Relaxed structures: Fm-3m Co2FeAl(110) on Fm-3m Pt(110)

1 cell of Co2FeAl(110) on 2 of Pt(110), with [1-10] along [001]; the film is strained by −1.4% and −1.4% in the plane and +1.5% along its normal. The learned potential PET-MAD placed the film on the substrate, for up to three pairs of terminations. DFT then relaxed up to 6 Å on each side of the interface, with the rest of the substrate held and the rest of the film rigid, and the same atoms of each slab alone.

The interface (6 Al, 12 Co, 6 Fe and 18 Pt atoms), relaxed in r2SCAN+rVV10:
42
Lattice="0 3.9354 0 -5.5655 0 0 0 0 38.4" pbc="T T F"
Pt -5.555 0.002 7.634
Pt -2.772 0.002 7.634
Pt -4.167 1.969 8.813
Pt -1.384 1.969 8.813
Pt -5.562 0.002 10.313
Pt -2.779 0.002 10.313
Pt -4.172 1.968 11.697
Pt -1.389 1.968 11.697
Pt -2.783 0 13.062
Pt 0 0 13.062
Pt -4.175 1.966 14.463
Pt -1.393 1.966 14.462
Pt -2.784 3.933 15.844
Pt -0.003 3.933 15.844
Pt -4.177 1.964 17.264
Pt -1.394 1.964 17.255
Pt -2.789 3.931 18.593
Pt 0 3.931 18.593
Co -5.536 1.956 20.5
Co -2.819 1.956 20.499
Al -1.395 3.923 20.63
Fe -4.178 3.923 20.685
Fe -1.395 1.954 22.525
Al -4.178 1.954 22.556
Co -2.783 3.922 22.604
Co -0.006 3.922 22.604
Co -2.788 1.953 24.579
Co -0.002 1.953 24.579
Fe -4.178 3.921 24.601
Al -1.395 3.921 24.608
Al -4.178 1.952 26.599
Fe -1.395 1.952 26.599
Co -2.787 3.92 26.599
Co -0.004 3.92 26.599
Co -2.787 1.952 28.625
Co -0.004 1.952 28.625
Fe -4.178 3.92 28.625
Al -1.395 3.92 28.625
Al -4.178 1.952 30.651
Fe -1.395 1.952 30.651
Co -2.787 3.92 30.651
Co -0.004 3.92 30.651

The strained slab of Fm-3m Co2FeAl(110) alone (6 Al, 12 Co and 6 Fe atoms), relaxed in r2SCAN+rVV10:
24
Lattice="0 3.9354 0 -5.5655 0 0 0 0 24" pbc="T T F"
Al -1.399 3.905 6.905
Co -2.794 1.937 6.985
Co -0.003 1.937 6.985
Fe -4.181 3.905 7.054
Al -4.181 1.937 9.009
Fe -1.398 1.937 8.97
Co -2.783 3.905 8.979
Co -0.014 3.905 8.979
Co -2.786 1.937 10.998
Co -0.01 1.937 10.998
Fe -4.181 3.904 11.004
Al -1.398 3.904 11.007
Al -4.181 1.936 13.013
Fe -1.398 1.936 13.013
Co -2.789 3.904 13.013
Co -0.007 3.904 13.013
Co -2.789 1.936 15.039
Co -0.007 1.936 15.039
Fe -4.181 3.904 15.039
Al -1.398 3.904 15.039
Al -4.181 1.936 17.064
Fe -1.398 1.936 17.064
Co -2.789 3.904 17.064
Co -0.007 3.904 17.064
